Relaxed point defects in LaAl3O6 (C2/c)

Each is one defect in a periodic cell, named by the atoms that it adds and removes. Nearby atoms may have rearranged, and its site needn't be the most stable one. Unless it was free, the lattice is the bulk crystal's, which may come from another functional.

One interstitial Cl atom (Al24ClLa8O48, charge -1), loosely relaxed in r2SCAN:
81
Lattice="-10.7852 0 0.0191 -3.0136 8.8872 5.4528 3.0136 8.8872 -5.4528" pbc="T T T"
O -4.405 8.384 -4.985
Al -0.688 8.378 -4.493
O -7.194 8.381 -4.365
Al 2.269 7.248 -4.109
La -8.499 10.618 -4.039
O 0.87 8.22 -3.684
Al -5.574 8.489 -3.621
O -1.763 8.298 -3.04
O 0.452 11.448 -2.834
O -8.276 6.334 -2.65
O -4.789 7.259 -2.649
O -2.82 10.83 -2.608
O -0.515 5.045 -2.369
O -5.924 9.669 -2.325
Al -7.566 4.966 -1.829
Al -2.076 9.495 -1.769
Al -7.718 13.597 -1.838
O -3.231 5.231 -1.72
O -8.568 9.691 -1.737
O -3.378 14.048 -1.69
La -4.753 2.861 -1.438
La -4.643 11.683 -1.388
Al -4.594 6.238 -1.301
La -9.976 7.416 -1.317
Al -4.788 15.042 -1.343
Al -9.765 10.899 -1.212
O -5.992 5.226 -1.051
Al -1.643 4.982 -0.973
O -0.496 9.777 -1.027
Al -1.771 13.954 -0.952
O -6.237 14.099 -0.956
Al -7.046 9.457 -0.9
O -8.778 12.508 -0.903
O -3.354 0.652 -0.336
O -8.596 5.132 -0.339
O -3.196 9.55 -0.321
O -0.991 6.385 -0.172
O -1.236 15.443 -0.18
O -6.506 1.997 -0.132
O -6.247 10.682 0.037
O -9.664 2.569 0.06
O -4.436 15.908 0.111
O -4.418 7.007 0.217
O -7.531 8.258 0.347
O -2.025 3.909 0.399
O -1.97 12.796 0.369
O -9.557 10.811 0.599
Cl -9.12 14.713 0.603
O -4.736 3.739 0.936
Al -9.008 3.932 0.884
Al -3.725 8.414 0.947
O -4.683 12.672 0.929
Al -9.058 12.47 0.975
O -10.209 8.048 1.137
La -6.273 6.046 1.336
La -0.851 10.332 1.291
Al -6.102 2.743 1.355
Al -0.78 7.001 1.412
Al -6.028 11.677 1.411
La -6.185 15.105 1.431
O -7.468 3.766 1.73
O -2.146 8.09 1.678
O -7.459 12.622 1.708
Al -3.193 3.952 1.79
Al -8.625 8.41 1.803
Al -3.125 12.84 1.754
O -10.117 3.805 2.252
O -4.755 8.389 2.434
O -10.149 12.551 2.484
O -7.994 6.973 2.607
O -2.572 11.388 2.552
O -11.539 6.124 2.926
O -5.8 10.949 2.946
O -3.688 5.124 3.072
O -8.947 9.477 3.185
O -11.707 9.535 3.731
Al -5.236 9.514 3.737
La -2.543 7.429 3.94
Al -2.251 10.638 4.057
Al -10.12 9.441 4.541
O -3.661 9.7 4.501

One interstitial Cl atom (Al24ClLa8O48, charge +1), loosely relaxed in r2SCAN:
81
Lattice="-10.7852 0 0.0191 -3.0136 8.8872 5.4528 3.0136 8.8872 -5.4528" pbc="T T T"
O -7.216 8.258 -4.457
Al -0.82 8.49 -4.54
La 2.257 10.619 -4.173
Al -8.528 7.169 -4.059
O 0.709 7.975 -3.73
Al -5.643 8.383 -3.664
O -1.979 8.479 -3.189
Cl -0.213 5.979 -3.093
O -7.145 12.653 -3.102
O -5 7.003 -2.817
O 0.471 11.471 -2.829
O -8.041 6.468 -2.562
O -2.755 10.982 -2.49
O -5.937 9.581 -2.387
O -0.567 4.467 -2.27
Al -7.508 5.005 -1.774
O -3.15 5.289 -1.786
O -8.633 9.644 -1.837
Al -7.62 13.798 -1.802
Al -2.194 9.492 -1.75
O -3.28 14.062 -1.618
La -4.689 2.802 -1.389
Al -4.599 6.185 -1.36
Al 0.763 10.622 -1.386
La -4.723 11.724 -1.447
Al -4.678 15.078 -1.39
La -9.612 7.42 -1.078
O -5.942 5.125 -0.97
Al -7.076 9.5 -0.994
O -0.578 9.567 -0.985
O -6.065 14.079 -1.027
Al -1.7 4.973 -0.87
Al -1.677 13.8 -0.929
O -8.663 5.114 -0.38
O -3.342 9.531 -0.362
O -8.739 13.943 -0.373
O -3.256 0.753 -0.31
O -0.834 6.331 -0.226
O -6.511 10.879 -0.132
O -0.967 15.142 -0.064
O -6.374 1.804 -0.028
O -9.757 2.604 0
O -4.576 16.109 -0.032
O -4.312 6.973 0.137
O -9.65 11.37 0.135
O -7.587 8.347 0.279
O -1.958 12.547 0.297
O -7.554 17.079 0.347
O -2.051 3.871 0.422
O -4.729 3.708 0.946
Al -9.057 3.931 0.896
O -4.732 12.583 0.878
Al -3.709 8.401 0.953
Al -9.097 12.81 0.955
O -10.151 8.158 1.16
Al -0.771 7.109 1.314
Al -6.157 11.68 1.342
La -6.293 15.096 1.268
Al -6.089 2.709 1.396
La -11.406 10.416 1.403
La -5.974 6.001 1.455
Al -3.157 12.45 1.581
O -7.484 3.735 1.679
O -2.14 8.107 1.704
O -7.518 12.701 1.746
Al -3.207 3.938 1.787
Al -8.523 8.377 1.834
O -4.856 8.304 2.36
O -2.587 11.083 2.44
O -10.202 12.701 2.392
O -7.869 6.931 2.523
O -11.348 6.229 2.784
O -5.862 10.856 2.826
O -3.682 5.116 3.023
O -8.91 9.513 3.135
Al -5.211 9.467 3.667
O -11.614 9.554 3.743
Al -2.243 10.526 4.034
La -2.263 7.213 4.083
Al -10.06 9.356 4.548
O -3.648 9.595 4.466

One interstitial Cl atom (Al24ClLa8O48, charge +3), loosely relaxed in r2SCAN:
81
Lattice="-10.7852 0 0.0191 -3.0136 8.8872 5.4528 3.0136 8.8872 -5.4528" pbc="T T T"
O -4.426 8.224 -4.981
Al -0.696 8.398 -4.515
O -7.131 8.109 -4.447
Al -8.521 7.16 -3.983
La -8.281 10.448 -3.939
O 0.922 8.262 -3.786
Al -5.583 8.323 -3.631
O -7.125 12.7 -3.002
O -1.645 8.206 -2.935
O -5.065 6.903 -2.799
O 0.809 11.607 -2.791
O -3.063 10.6 -2.709
O -0.556 5.042 -2.363
O -8.337 6.504 -2.384
O -6.08 9.526 -2.418
Al -7.42 5.148 -1.856
O -3.268 5.215 -1.775
Al -2.245 9.418 -1.774
O -8.664 9.578 -1.656
Al -7.697 13.829 -1.702
O -3.387 14.411 -1.661
La 0.473 7.555 -1.518
Al -4.647 6.188 -1.317
Al -9.942 10.718 -1.313
La -4.6 11.714 -1.297
La -4.279 2.88 -1.163
O -0.648 9.821 -1.106
O -6.131 14.211 -1.016
Cl -9.928 3.935 -0.892
Al -1.747 5.081 -0.94
Al -7.073 9.36 -0.891
Al -1.876 13.921 -0.89
O -6.024 5.183 -0.835
O -3.27 0.674 -0.343
O -6.206 1.762 -0.283
O -3.261 9.575 -0.277
O -8.773 13.934 -0.285
O -9.524 2.524 -0.166
O -8.844 4.961 -0.243
O -1.075 6.452 -0.127
O -6.414 10.784 -0.123
O -4.228 6.994 0.134
O -1.04 15.091 0.062
O -4.495 15.975 0.137
O -9.727 11.384 0.238
O -2.313 12.615 0.241
O -2.173 3.882 0.289
O -7.386 8.198 0.423
O -10.219 8.243 0.976
Al -3.704 8.41 1.001
O -4.899 12.668 1.014
Al -9.133 12.802 1.043
O -4.715 3.579 1.124
La -0.879 10.555 1.179
Al -6.162 2.572 1.262
La -6.209 14.956 1.327
Al -0.813 7.231 1.392
Al -6.221 11.576 1.39
Al -8.82 4.632 1.64
La -5.805 5.982 1.565
Al -8.626 7.981 1.645
O -7.397 3.705 1.737
Al -3.32 12.731 1.747
Al -3.133 3.92 1.828
O -2.16 8.255 1.836
O -7.611 12.515 1.869
O -8.289 6.253 2.064
O -10.36 12.877 2.327
O -4.815 8.193 2.435
O -2.661 11.309 2.597
O -11.405 6.224 2.79
O -5.752 10.768 2.836
O -3.755 5.077 3.093
O -8.71 8.278 3.432
O -11.39 9.538 3.607
Al -5.156 9.387 3.717
Al -2.152 10.25 3.883
Al -7.932 6.532 3.975
La -2.357 7.054 4.136
Al -9.905 9.146 4.532
O -3.553 9.476 4.512

One interstitial Cl atom (Al24ClLa8O48, atomic moments summing to 0.9 μB), loosely relaxed in r2SCAN:
81
Lattice="-10.7852 0 0.0191 -3.0136 8.8872 5.4528 3.0136 8.8872 -5.4528" pbc="T T T"
O -4.406 8.445 -5.017
Al -0.663 8.37 -4.49
O -7.176 8.352 -4.363
Al -8.516 7.254 -4.056
La -8.497 10.626 -4.058
O 0.859 8.197 -3.627
Al -5.549 8.527 -3.634
O -1.844 8.234 -3.12
O 0.466 11.476 -2.756
O -4.788 7.261 -2.683
O -8.229 6.316 -2.642
O -2.837 10.769 -2.617
O -0.468 5.063 -2.314
O -5.917 9.701 -2.34
Al -7.585 13.769 -1.877
Al -7.557 4.918 -1.837
Al -2.201 9.37 -1.807
O -8.573 9.672 -1.765
O -3.302 14.068 -1.757
O -3.189 5.257 -1.748
Al -4.69 15.067 -1.381
La -4.581 2.848 -1.285
Al -4.598 6.215 -1.348
La -9.95 7.219 -1.276
Al -9.997 10.566 -1.306
La -4.561 11.714 -1.306
O -5.961 5.153 -1.109
O -0.612 9.526 -1.061
O -6.109 14.113 -0.986
Al -1.647 4.958 -0.941
Al -7.038 9.492 -0.923
Al -1.738 13.952 -0.947
O -8.655 12.905 -0.728
O -3.297 0.673 -0.305
O -8.559 5.12 -0.319
O -3.278 9.513 -0.333
O -6.474 2.04 -0.158
O -0.944 6.275 -0.057
O -1.195 15.405 -0.129
O -6.309 10.784 -0.008
O -9.696 2.584 0.059
O -4.348 15.908 0.079
O -4.423 6.963 0.189
O -7.498 8.3 0.336
O -2.085 12.753 0.325
O -2.139 3.823 0.359
O -9.702 10.97 0.364
Cl -9.03 14.734 0.586
Al -9.037 3.931 0.905
Al -3.751 8.363 0.949
O -4.76 12.742 1.012
O -4.788 3.768 1.054
O -10.176 8.112 1.09
Al -9.123 12.467 1.056
La -6.288 6.006 1.275
La -0.916 10.383 1.278
Al -6.157 2.728 1.379
Al -6.091 11.688 1.431
La -6.131 15.129 1.395
Al -11.527 7.083 1.456
O -2.15 8.116 1.659
O -7.533 3.72 1.789
Al -3.21 3.956 1.837
Al -8.591 8.417 1.793
O -7.558 12.524 1.839
Al -3.169 12.854 1.778
O -10.226 3.878 2.213
O -10.314 12.53 2.416
O -4.746 8.325 2.456
O -7.975 6.973 2.573
O -2.628 11.386 2.551
O -5.755 10.905 2.919
O -11.428 6.299 2.99
O -3.594 5.142 3.122
O -8.903 9.509 3.153
Al -5.205 9.486 3.729
O -11.685 9.595 3.681
La -2.542 7.431 3.947
Al -2.249 10.648 4.05
Al -10.098 9.492 4.496
O -3.634 9.673 4.502

One interstitial Cl atom (Al24ClLa8O48, charge +2, atomic moments summing to 0.8 μB), loosely relaxed in r2SCAN:
81
Lattice="-10.7852 0 0.0191 -3.0136 8.8872 5.4528 3.0136 8.8872 -5.4528" pbc="T T T"
O -4.428 8.254 -5.03
Al -0.732 8.464 -4.621
O -7.18 8.238 -4.479
La 2.258 10.617 -4.157
Al -8.522 7.188 -4.058
O 0.735 8.048 -3.721
Al -5.619 8.39 -3.664
Cl -0.276 5.964 -3.086
O -1.895 8.56 -3.14
O -7.174 12.646 -3.107
O -4.993 6.99 -2.835
O 0.441 11.429 -2.839
O -8.052 6.467 -2.566
O -2.839 10.869 -2.583
O -5.942 9.575 -2.386
O -0.573 4.458 -2.28
Al -7.51 5.004 -1.777
O -3.156 5.27 -1.798
O -8.643 9.628 -1.816
Al -7.633 13.804 -1.817
Al -2.202 9.577 -1.623
O -3.268 14.051 -1.641
La -4.787 11.749 -1.477
La -4.631 2.834 -1.378
Al -4.596 6.185 -1.371
Al 0.758 10.617 -1.38
Al -4.652 15.076 -1.376
La -9.59 7.394 -1.06
O -6.051 14.064 -1.08
O -5.944 5.132 -0.976
Al -7.077 9.481 -0.995
Al -1.718 4.97 -0.853
O -0.586 9.562 -0.944
Al -1.678 13.799 -0.922
O -3.269 0.741 -0.374
O -8.67 5.117 -0.383
O -3.382 9.592 -0.317
O -8.67 13.983 -0.32
O -0.838 6.333 -0.233
O -6.534 10.886 -0.158
O -6.37 1.875 -0.088
O -1.011 15.158 -0.053
O -9.765 2.596 0.015
O -4.589 16.067 0.029
O -4.302 6.996 0.113
O -9.664 11.399 0.121
O -7.564 8.327 0.284
O -1.967 12.511 0.264
O -2.075 3.85 0.419
Al -9.086 3.941 0.892
O -4.748 12.578 0.866
O -4.749 3.746 0.987
Al -3.703 8.403 0.96
Al -9.104 12.817 0.96
O -10.133 8.15 1.166
La -6.398 14.96 1.194
Al -0.764 7.114 1.312
Al -6.163 11.652 1.328
Al -6.128 2.75 1.355
La -5.994 6.033 1.432
La -11.334 10.423 1.481
Al -3.165 12.394 1.551
O -7.517 3.755 1.685
O -2.121 8.135 1.682
Al -3.21 3.932 1.807
Al -8.507 8.391 1.837
O -7.527 12.666 1.753
O -4.823 8.263 2.377
O -10.219 12.707 2.382
O -2.553 11.084 2.467
O -7.837 6.974 2.562
O -11.384 6.227 2.785
O -5.838 10.833 2.796
O -3.636 5.105 3.067
O -8.917 9.545 3.116
Al -5.19 9.459 3.639
O -11.61 9.519 3.782
La -2.337 7.207 4.035
Al -13.019 10.507 4.079
O -3.648 9.579 4.473
Al -10.034 9.376 4.551

One interstitial Cl atom (Al24ClLa8O48, charge +4, atomic moments summing to 0.9 μB), loosely relaxed in r2SCAN:
81
Lattice="-10.7852 0 0.0191 -3.0136 8.8872 5.4528 3.0136 8.8872 -5.4528" pbc="T T T"
Al -0.756 8.409 -4.503
O -7.182 8.249 -4.311
La -8.436 10.591 -4.164
Al -8.554 7.264 -3.886
O 0.815 8.25 -3.737
Al -5.57 8.364 -3.593
O -1.749 8.175 -2.973
O -5.062 6.857 -2.887
O 0.805 11.679 -2.762
O -2.996 10.66 -2.655
O -0.54 5.036 -2.27
O -8.348 6.558 -2.319
O -5.815 9.462 -2.232
Al -7.476 5.158 -1.843
Al -2.213 9.414 -1.787
O -8.56 9.589 -1.805
Al -7.676 13.816 -1.793
O -3.261 5.215 -1.733
O -3.373 14.704 -1.65
La 0.409 7.457 -1.484
Al -4.647 6.215 -1.359
Al -9.839 10.669 -1.375
La -4.664 11.665 -1.302
O -0.58 9.801 -1.193
La -4.281 2.959 -1.134
O -6.121 14.168 -1.062
La -9.923 15.869 -0.978
Cl -8.634 2.841 -0.889
Al -1.714 5.074 -0.901
O -6.015 5.199 -0.883
Al -7.05 9.339 -0.911
Al -1.889 14.078 -0.874
O -8.713 4.561 -0.45
O -3.286 0.685 -0.308
O -8.697 13.908 -0.295
O -6.171 1.714 -0.18
O -3.133 9.597 -0.241
O -1.269 6.549 -0.058
O -6.439 10.752 -0.068
O -4.271 7.07 0.086
O -0.996 15.161 0.149
O -4.58 16.016 0.082
O -9.647 11.385 0.174
O -2.134 3.868 0.335
O -2.358 12.775 0.252
O -7.597 17.045 0.348
O -9.133 2.252 0.426
O -7.46 8.184 0.395
O -10.323 8.309 0.977
Al -3.765 8.468 0.969
La -0.922 10.83 0.956
O -4.928 12.681 1.029
Al -9.094 12.786 1.038
O -4.699 3.662 1.133
Al -6.109 2.628 1.33
La -6.24 14.858 1.319
Al -0.904 7.321 1.444
Al -6.223 11.562 1.424
Al -8.835 4.54 1.45
La -5.884 6.079 1.486
Al -8.724 7.975 1.588
O -7.325 3.788 1.824
Al -3.364 12.786 1.819
Al -3.137 4.002 1.883
O -8.416 6.22 1.947
O -7.598 12.536 1.895
O -2.241 8.431 2.038
O -4.933 8.305 2.319
O -10.376 12.917 2.275
O -10.171 3.829 2.351
O -2.748 11.242 2.414
O -11.436 6.282 2.813
O -5.776 10.816 2.904
O -3.77 5.157 3.139
Al -2.397 9.794 3.264
O -8.797 8.274 3.388
Al -5.241 9.371 3.71
O -11.426 9.804 3.659
Al -8.043 6.567 3.897
O -3.597 9.441 4.438
Al -9.914 9.159 4.543

One interstitial Co atom (Al24CoLa8O48, charge +3, atomic moments summing to 3.8 μB), loosely relaxed in r2SCAN:
81
Lattice="-10.7852 0 0.0191 -3.0136 8.8872 5.4528 3.0136 8.8872 -5.4528" pbc="T T T"
O -7.086 8.322 -4.496
Al -0.838 8.439 -4.415
La -8.468 10.741 -4.115
Al -8.385 7.33 -4.028
O 0.712 7.836 -3.652
Al -5.515 8.404 -3.672
O -1.983 8.403 -3.109
O -7.157 12.671 -3.095
O 0.428 11.402 -2.924
O -5.015 6.962 -2.842
O -0.502 4.969 -2.561
O -8.144 6.378 -2.635
O -2.767 10.969 -2.451
O -5.946 9.539 -2.365
O -0.397 13.969 -2.292
O -8.696 9.56 -1.851
Al -7.527 4.963 -1.802
O -3.184 5.229 -1.83
Al -7.575 13.827 -1.782
O -3.163 14.087 -1.794
Al -2.231 9.467 -1.703
Al -4.593 6.171 -1.37
Al 0.697 10.586 -1.435
La -4.804 11.607 -1.443
La -4.618 2.842 -1.301
Al -4.549 15.026 -1.338
La -9.736 7.318 -1.114
O -5.976 14.076 -1.061
Al -1.643 5.013 -1.027
O -5.949 5.103 -1.036
Al -7.14 9.394 -1.005
Al -1.616 13.906 -1.032
O -0.624 9.553 -0.936
O -8.593 5.178 -0.324
O -3.405 9.529 -0.338
O -8.592 13.994 -0.269
O -0.887 6.347 -0.222
O -6.642 10.795 -0.144
O -6.336 1.869 0.009
O -9.766 2.701 -0.04
O -9.77 11.454 0.037
O -1.119 15.296 -0.017
O -4.344 6.957 0.131
O -2.043 3.892 0.316
O -7.599 8.231 0.293
O -4.183 15.649 0.314
O -7.398 17.091 0.366
O -2.239 13.138 0.548
Al -9.043 3.966 0.91
O -4.85 12.429 0.913
O -4.736 3.835 1.029
Al -3.717 8.368 0.969
Al -9.122 12.786 0.95
O -10.143 8.114 1.15
La -6.424 14.866 1.242
La -6.185 6.101 1.302
Al -0.779 7.093 1.324
Co -2.744 14.847 1.269
Al -6.264 11.506 1.361
Al -6.066 2.78 1.454
La -11.288 10.359 1.515
O -7.509 3.74 1.728
O -2.127 8.116 1.72
Al -3.15 3.983 1.765
Al -3.369 12.456 1.786
O -7.579 12.583 1.79
Al -8.55 8.414 1.862
O -10.282 12.681 2.34
O -4.812 8.225 2.404
O -2.538 11.146 2.462
O -11.322 6.252 2.816
O -7.793 7.163 2.772
O -5.916 10.737 2.858
O -9.056 9.644 3.052
Al -5.251 9.356 3.701
O -11.664 9.533 3.839
La -13.011 7.272 4.066
Al -2.281 10.546 4.059
O -3.703 9.643 4.516
Al -10.057 9.433 4.577
O -6.391 9.399 5.117

One interstitial Co atom (Al24CoLa8O48, charge +1, atomic moments summing to 2 μB), loosely relaxed in r2SCAN:
81
Lattice="-10.7852 0 0.0191 -3.0136 8.8872 5.4528 3.0136 8.8872 -5.4528" pbc="T T T"
O -7.094 8.212 -4.47
Al -0.736 8.396 -4.518
Al 2.263 7.317 -4.118
La -8.499 10.629 -4.052
O 0.861 8.261 -3.767
Al -5.524 8.371 -3.668
O -7.177 12.677 -3.064
O -1.798 8.262 -3.049
O -4.908 6.975 -2.825
O 0.502 11.507 -2.766
O -8.272 6.344 -2.668
O -2.858 10.814 -2.622
O -0.603 4.994 -2.378
O -5.936 9.522 -2.366
Al -2.215 9.439 -1.761
Al -7.585 13.83 -1.771
O -3.28 14.092 -1.791
O -3.279 5.112 -1.711
O -8.65 9.588 -1.738
Al -7.587 5.073 -1.642
La 0.62 7.268 -1.457
La -4.632 2.809 -1.364
La -4.7 11.685 -1.421
Al -4.663 15.066 -1.351
Al -4.615 6.174 -1.333
Al -10.015 10.604 -1.313
Al -1.711 13.923 -1.075
Al -1.7 4.914 -0.955
Al -7.078 9.404 -0.955
O -0.63 9.609 -0.988
O -6.03 14.048 -0.978
O -6.028 5.238 -0.906
O -8.727 13.917 -0.387
O -8.761 5.189 -0.311
O -3.315 9.54 -0.333
O -1.096 6.341 -0.164
O -6.445 1.93 -0.131
O -6.494 10.832 -0.149
O -1.028 15.215 -0.075
O -9.767 2.629 0.057
O -4.303 6.991 0.137
O -4.337 15.842 0.147
O -9.711 11.343 0.219
O -2.094 12.773 0.276
O -2.038 3.791 0.377
O -7.43 8.274 0.373
O -7.41 17.135 0.368
Al -9.103 3.973 0.945
O -10.159 8.101 0.937
O -4.762 12.578 0.932
Al -9.066 12.793 0.942
O -4.732 3.717 0.979
Al -3.69 8.389 0.97
Al -6.143 2.758 1.35
Al -0.758 7.104 1.325
Al -6.158 11.608 1.343
La -6.139 6.185 1.386
La -11.471 10.314 1.43
Co -0.752 13.613 1.36
La -6.128 14.954 1.391
O -7.53 3.759 1.702
O -2.108 8.145 1.742
Al -8.602 8.368 1.746
O -7.52 12.631 1.75
Al -3.179 3.947 1.773
Al -3.231 12.74 1.766
O -4.815 8.278 2.388
O -2.545 11.322 2.522
O -10.18 12.793 2.471
O -7.96 7.032 2.646
O -11.238 6.32 2.831
O -5.857 10.814 2.833
O -3.583 5.165 3.016
O -9.102 9.548 2.997
Al -5.246 9.421 3.685
O -11.714 9.555 3.794
La -12.977 7.235 4.119
Al -2.308 10.6 4.074
Al -10.1 9.415 4.512
O -3.702 9.639 4.512
O -6.444 9.523 5.046

One interstitial Co atom (Al24CoLa8O48, charge -1), loosely relaxed in r2SCAN:
81
Lattice="-10.7852 0 0.0191 -3.0136 8.8872 5.4528 3.0136 8.8872 -5.4528" pbc="T T T"
Al -0.743 8.29 -4.48
O -7.183 8.168 -4.386
Al 2.204 7.131 -4.138
La 2.195 10.538 -4.089
O 0.816 8.087 -3.674
Al -5.601 8.363 -3.636
O -1.903 8.214 -3.096
O -7.277 12.684 -3.075
O 0.404 11.438 -2.866
O -4.978 6.956 -2.833
O -8.275 6.207 -2.69
O -2.787 10.775 -2.6
O -0.553 5.027 -2.27
O -5.935 9.515 -2.331
Al -2.162 9.374 -1.764
O -8.667 9.669 -1.754
O -3.189 14.013 -1.787
Al -7.572 4.971 -1.679
O -3.288 5.163 -1.736
Al -7.571 13.821 -1.749
La -4.795 2.893 -1.433
La 0.754 7.196 -1.365
Al 0.661 10.636 -1.356
Al -4.582 14.973 -1.355
Al -4.622 6.217 -1.334
La -4.554 11.641 -1.296
Al -1.569 13.931 -1.054
O -0.553 9.399 -1.038
O -5.967 13.959 -1.027
Al -1.728 4.956 -0.937
O -6.041 5.312 -0.869
Al -7.112 9.45 -0.948
O -8.726 5.059 -0.3
O -3.277 9.546 -0.339
O -8.615 14.036 -0.28
O -1.081 15.45 -0.296
O -6.442 1.862 -0.075
O -1.103 6.352 -0.115
O -6.409 10.799 -0.099
O -9.79 2.545 0.138
O -4.252 7.031 0.12
O -9.563 11.39 0.137
O -4.379 15.77 0.148
O -2.078 3.794 0.344
Co -0.57 12.262 0.274
O -7.474 8.283 0.35
O -7.502 17.085 0.378
O -2.163 13.113 0.482
O -4.793 3.73 0.957
Al -9.119 3.898 0.999
O -10.116 8.027 1.002
Al -3.661 8.421 0.982
Al -9.115 12.863 1.007
O -4.741 12.563 1.054
La -6.238 14.922 1.318
Al -6.146 2.712 1.391
Al -0.762 7.103 1.373
Al -6.149 11.601 1.393
La -5.995 6.138 1.45
La -11.375 10.314 1.498
Al -3.214 3.944 1.729
O -7.492 12.666 1.706
O -7.571 3.638 1.797
O -2.103 8.159 1.781
Al -8.565 8.307 1.784
Al -3.2 12.814 1.869
O -4.848 8.348 2.332
O -2.506 11.377 2.571
O -7.853 6.99 2.659
O -9.951 12.597 2.673
O -3.58 5.268 2.859
O -11.2 6.34 2.884
O -5.98 10.794 2.898
O -9.081 9.458 3.065
Al -5.275 9.411 3.71
O -11.714 9.561 3.864
Al -2.304 10.619 4.093
La -12.938 7.305 4.172
O -3.702 9.653 4.474
Al -10.105 9.369 4.558
O -6.382 9.425 5.123

One interstitial Co atom (Al24CoLa8O48, atomic moments summing to 1.1 μB), loosely relaxed in r2SCAN:
81
Lattice="-10.7852 0 0.0191 -3.0136 8.8872 5.4528 3.0136 8.8872 -5.4528" pbc="T T T"
O -7.107 8.171 -4.482
Al -0.713 8.384 -4.51
Al 2.268 7.228 -4.119
La -8.497 10.589 -4.051
O 0.879 8.211 -3.753
Al -5.544 8.363 -3.676
O -7.2 12.689 -3.08
O -1.782 8.257 -3.046
O -4.908 6.981 -2.822
O 0.495 11.466 -2.781
O -8.209 6.337 -2.635
O -2.831 10.81 -2.627
O -5.946 9.52 -2.379
O -0.605 5.04 -2.347
Al -2.194 9.435 -1.761
Al -7.573 13.86 -1.801
O -3.266 14.076 -1.779
O -3.288 5.123 -1.703
O -8.637 9.577 -1.739
Al -7.612 5.008 -1.641
La -4.73 2.827 -1.423
La 0.663 7.242 -1.434
La -4.635 11.696 -1.377
Al -4.646 15.064 -1.353
Al -4.631 6.176 -1.331
Al -9.998 10.594 -1.306
Al -1.683 13.871 -1.068
O -0.628 9.628 -0.969
O -6.021 14.056 -0.988
Al -1.71 4.946 -0.933
O -6.042 5.233 -0.907
Al -7.063 9.423 -0.948
O -3.34 9.538 -0.368
O -8.725 13.958 -0.438
O -8.764 5.159 -0.29
O -1.109 6.386 -0.152
O -6.478 1.922 -0.123
O -6.44 10.84 -0.14
O -1.09 15.23 -0.122
O -9.758 2.583 0.071
O -4.319 7.008 0.134
O -4.338 15.844 0.147
O -9.618 11.33 0.204
O -2.092 12.675 0.228
O -2.01 3.809 0.39
O -7.406 8.293 0.385
O -7.422 17.128 0.368
O -4.728 3.694 0.948
O -10.132 8.136 0.929
Al -9.149 12.866 0.912
Al -9.104 3.936 0.956
Al -3.7 8.412 0.965
O -4.748 12.629 0.979
Al -6.14 2.747 1.348
Al -0.755 7.187 1.323
Al -6.169 11.665 1.343
La -6.127 6.172 1.392
La -11.479 10.51 1.429
Co -11.514 13.503 1.388
La -6.133 14.951 1.392
O -7.531 3.737 1.726
O -2.131 8.181 1.744
O -7.552 12.693 1.694
Al -3.177 3.914 1.756
Al -8.591 8.386 1.752
Al -3.177 12.797 1.792
O -4.841 8.308 2.371
O -2.645 11.307 2.54
O -7.939 7.039 2.645
O -10.165 12.654 2.566
O -11.212 6.369 2.812
O -5.926 10.827 2.825
O -3.585 5.135 2.993
O -9.061 9.537 3.041
Al -5.268 9.449 3.68
O -11.716 9.565 3.772
La -13.004 7.211 4.094
Al -2.322 10.582 4.069
Al -10.119 9.405 4.511
O -3.72 9.631 4.515
O -6.436 9.518 5.063

One interstitial Co atom (Al24CoLa8O48, charge +2, atomic moments summing to 2.9 μB), loosely relaxed in r2SCAN:
81
Lattice="-10.7852 0 0.0191 -3.0136 8.8872 5.4528 3.0136 8.8872 -5.4528" pbc="T T T"
O -7.063 8.235 -4.473
Al -0.753 8.408 -4.529
Al 2.27 7.412 -4.121
La -8.496 10.682 -4.041
O 0.853 8.309 -3.787
Al -5.497 8.392 -3.661
O -7.171 12.689 -3.062
O -1.78 8.251 -3.033
O -4.909 6.98 -2.825
O 0.506 11.535 -2.752
O -8.33 6.322 -2.725
O -2.897 10.794 -2.639
O -0.609 4.965 -2.409
O -5.952 9.524 -2.352
Al -2.235 9.441 -1.758
Al -7.592 13.825 -1.751
O -3.289 14.073 -1.773
O -3.267 5.118 -1.723
O -8.681 9.572 -1.732
Al -7.576 5.099 -1.638
La 0.555 7.3 -1.466
La -4.772 11.674 -1.478
La -4.528 2.814 -1.295
Al -4.603 6.177 -1.337
Al -10.034 10.612 -1.31
Al -4.669 15.058 -1.344
Al -1.727 13.936 -1.074
Al -1.697 4.89 -0.97
Al -7.105 9.39 -0.951
O -0.643 9.607 -0.986
O -6.042 14.052 -0.961
O -6.018 5.234 -0.927
O -8.765 5.207 -0.34
O -3.327 9.534 -0.326
O -8.725 13.911 -0.349
O -6.411 1.949 -0.16
O -1.086 6.299 -0.166
O -6.569 10.845 -0.163
O -9.783 2.66 0.05
O -0.986 15.184 -0.013
O -4.292 6.973 0.143
O -9.766 11.377 0.218
O -4.321 15.835 0.152
O -2.08 3.768 0.358
O -7.419 8.252 0.373
O -2.071 12.826 0.355
O -7.371 17.156 0.387
Al -9.108 4.002 0.929
O -10.158 8.062 0.921
O -4.773 12.525 0.882
O -4.744 3.745 1.016
Al -3.682 8.372 0.969
Al -8.999 12.753 0.95
Al -6.153 2.765 1.339
Al -0.75 7.058 1.323
Al -6.161 11.568 1.336
La -6.129 6.168 1.39
Co -0.765 13.723 1.362
La -6.127 14.954 1.393
La -11.436 10.238 1.461
O -7.537 3.774 1.677
O -2.086 8.13 1.725
Al -8.601 8.34 1.735
Al -3.186 3.968 1.791
O -7.502 12.59 1.803
Al -3.292 12.678 1.762
O -4.786 8.242 2.406
O -10.209 12.863 2.384
O -2.481 11.34 2.526
O -7.956 7.02 2.65
O -11.248 6.308 2.848
O -5.793 10.806 2.827
O -9.138 9.532 2.959
O -3.576 5.18 3.051
Al -5.224 9.401 3.681
O -11.713 9.542 3.825
La -12.968 7.268 4.084
Al -2.297 10.604 4.083
Al -10.079 9.421 4.513
O -3.687 9.631 4.521
O -6.448 9.517 5.021
